Relaxed surfaces of Y4HfN5 (I4)

Miller indices refer to the conventional cell with roughly a = 7.6 Å, c = 4.8 Å. A slab's termination, or an adsorbate's site, needn't be the most stable one. Unless it was free, the lattice is the bulk crystal's, which may come from another functional.

A (001) slab (5 Hf, 25 N and 20 Y atoms), relaxed in r2SCAN with the first 10 atoms held:
50
Lattice="7.597 0 0 0 7.597 0 0 0 25.0017" pbc="T T F"
N 0 0 12.463
Y 2.274 0.763 12.507
N 4.514 1.642 12.508
Y 6.834 2.274 12.507
N 1.642 3.083 12.508
Hf 3.798 3.798 12.538
N 5.955 4.514 12.508
Y 0.763 5.323 12.507
N 3.083 5.955 12.508
Y 5.323 6.834 12.507
Y 2.288 0.812 7.725
N 4.509 1.66 7.747
Y 6.785 2.288 7.725
N 1.66 3.088 7.747
N 5.937 4.509 7.747
Y 0.812 5.309 7.725
N 3.088 5.937 7.747
Y 5.309 6.785 7.725
N 0 0 7.862
Hf 3.798 3.798 7.948
N 2.176 0.729 10.048
N 6.868 2.176 10.048
N 0.729 5.421 10.048
N 5.421 6.868 10.048
Hf 0 0 10.057
Y 4.564 1.503 10.129
Y 1.503 3.033 10.129
N 3.798 3.798 10.061
Y 6.094 4.564 10.129
Y 3.033 6.094 10.129
Y 4.567 1.498 14.887
Y 1.498 3.03 14.887
N 3.798 3.798 14.933
Y 6.099 4.567 14.887
Y 3.03 6.099 14.887
Hf 0 0 14.978
N 2.171 0.729 14.966
N 6.868 2.171 14.966
N 0.729 5.426 14.966
N 5.426 6.868 14.966
N 0 0 17.148
Hf 3.798 3.798 17.059
Y 2.291 0.815 17.29
N 4.508 1.662 17.269
Y 6.782 2.291 17.29
N 1.662 3.088 17.269
N 5.935 4.508 17.269
Y 0.815 5.306 17.29
N 3.088 5.935 17.269
Y 5.306 6.782 17.29

A (130) slab (5 Hf, 25 N and 20 Y atoms), relaxed in r2SCAN:
50
Lattice="4.8135 0 0 2.4067 12.0119 0 0 0 25.17" pbc="T T F"
Y 2.404 2.403 7.818
N 2.403 4.803 7.766
Y 4.811 4.793 7.8
Y 2.408 7.254 7.812
N 4.803 7.406 7.82
N 4.803 11.827 7.814
Y 2.409 11.969 7.819
N 2.251 9.611 7.884
N 4.81 2.393 7.953
Hf 4.915 9.612 8.01
N 2.407 2.396 10.123
N 4.813 4.699 10.113
N 4.828 9.612 10.075
Y 2.407 0.029 10.22
N 4.818 0.114 10.152
Hf 4.814 2.393 10.166
Y 2.407 4.802 10.171
Y 4.814 7.179 10.211
Y 2.421 9.608 10.246
N 2.411 7.213 10.258
N 4.816 2.406 12.446
Y 0.002 0.004 12.601
Y 2.409 2.398 12.569
Y 4.819 4.804 12.551
N 2.41 4.941 12.563
Hf 2.387 7.207 12.585
N 4.851 7.207 12.585
N 2.41 9.473 12.607
Y 4.819 9.61 12.619
N 4.816 12.008 12.724
Y 4.814 2.374 14.95
Y 2.421 4.806 14.924
N 2.411 7.201 14.912
Hf 2.407 0.009 15.004
N 4.813 0.007 15.047
N 2.411 2.288 15.018
Y 4.814 7.235 14.959
Y 2.407 9.613 14.999
N 4.828 4.803 15.095
N 4.813 9.716 15.057
N 2.403 0.009 17.217
Hf 4.915 4.802 17.16
N 2.251 4.803 17.286
N 4.803 7.009 17.35
Y 4.811 0 17.352
Y 2.409 2.445 17.351
N 4.803 2.588 17.356
Y 2.408 7.16 17.358
N 2.403 9.612 17.404
Y 4.811 9.622 17.37
